Relaxed crystal structures

ErHPo (P-6m2), relaxed in r2SCAN:
{"group": "P-6m2", "cell": {"a": 4.02, "c": 4.311}, "sites": [["Er", "1a", 0, 0, 0], ["H", "1c", "1/3", "2/3", 0], ["Po", "1f", "2/3", "1/3", 0.5]]}

YHS (P-6m2), relaxed in r2SCAN:
{"group": "P-6m2", "cell": {"a": 3.745, "c": 3.749}, "sites": [["Y", "1a", 0, 0, 0], ["H", "1c", "1/3", "2/3", 0], ["S", "1f", "2/3", "1/3", 0.5]]}

ScHS (P-6m2), relaxed in r2SCAN:
{"group": "P-6m2", "cell": {"a": 3.5, "c": 3.523}, "sites": [["Sc", "1a", 0, 0, 0], ["H", "1c", "1/3", "2/3", 0], ["S", "1f", "2/3", "1/3", 0.5]]}

ScHS (P63/mmc), relaxed in r2SCAN:
{"group": "P6_3/mmc", "cell": {"a": 3.498, "c": 7.131}, "sites": [["Sc", "2c", "1/3", "2/3", 0.25], ["H", "2d", "1/3", "2/3", 0.75], ["S", "2a", 0, 0, 0]]}

LaHS (P63/mmc), relaxed in r2SCAN:
{"group": "P6_3/mmc", "cell": {"a": 4.054, "c": 7.653}, "sites": [["La", "2c", "1/3", "2/3", 0.25], ["H", "2d", "1/3", "2/3", 0.75], ["S", "2a", 0, 0, 0]]}

YHS (P63/mmc), relaxed in r2SCANh:
{"group": "P6_3/mmc", "cell": {"a": 3.758, "c": 7.425}, "sites": [["Y", "2c", "1/3", "2/3", 0.25], ["H", "2d", "1/3", "2/3", 0.75], ["S", "2a", 0, 0, 0]]}

LaHSe (P63/mmc), relaxed in r2SCANh:
{"group": "P6_3/mmc", "cell": {"a": 4.12, "c": 8.067}, "sites": [["La", "2c", "1/3", "2/3", 0.25], ["H", "2d", "1/3", "2/3", 0.75], ["Se", "2a", 0, 0, 0]]}

LaHSe (P-6m2), relaxed in r2SCANh:
{"group": "P-6m2", "cell": {"a": 4.091, "c": 4.126}, "sites": [["La", "1a", 0, 0, 0], ["H", "1c", "1/3", "2/3", 0], ["Se", "1f", "2/3", "1/3", 0.5]]}

SmHS (P63/mmc), relaxed in r2SCANh:
{"group": "P6_3/mmc", "cell": {"a": 3.862, "c": 7.517}, "sites": [["Sm", "2c", "1/3", "2/3", 0.25], ["H", "2d", "1/3", "2/3", 0.75], ["S", "2a", 0, 0, 0]]}

LaHS (P-6m2), relaxed in r2SCAN:
{"group": "P-6m2", "cell": {"a": 4.012, "c": 3.96}, "sites": [["La", "1a", 0, 0, 0], ["H", "1c", "1/3", "2/3", 0], ["S", "1f", "2/3", "1/3", 0.5]]}

ScHS (P213), relaxed in r2SCAN:
{"group": "P2_13", "cell": {"a": 5.587}, "sites": [["Sc", "4a", 0.0611, 0.0611, 0.0611], ["S", "4a", 0.3217, 0.3217, 0.3217], ["H", "4a", 0.661, 0.661, 0.661]]}

ScHS (I41md), relaxed in r2SCAN:
{"group": "I4_1md", "cell": {"a": 3.513, "c": 12.127}, "sites": [["Sc", "4a", 0, 0, 0], ["H", "4a", 0, 0, 0.1635], ["S", "4a", 0, 0, 0.5824]]}

ScHS (P42mc), relaxed in r2SCAN:
{"group": "P4_2mc", "cell": {"a": 3.513, "c": 12.124}, "sites": [["Sc", "2a", 0, 0, 0], ["Sc", "2c", 0, 0.5, 0.7508], ["H", "2a", 0, 0, 0.1664], ["H", "2c", 0, 0.5, 0.9142], ["S", "2b", 0.5, 0.5, 0.0827], ["S", "2c", 0, 0.5, 0.3335]]}
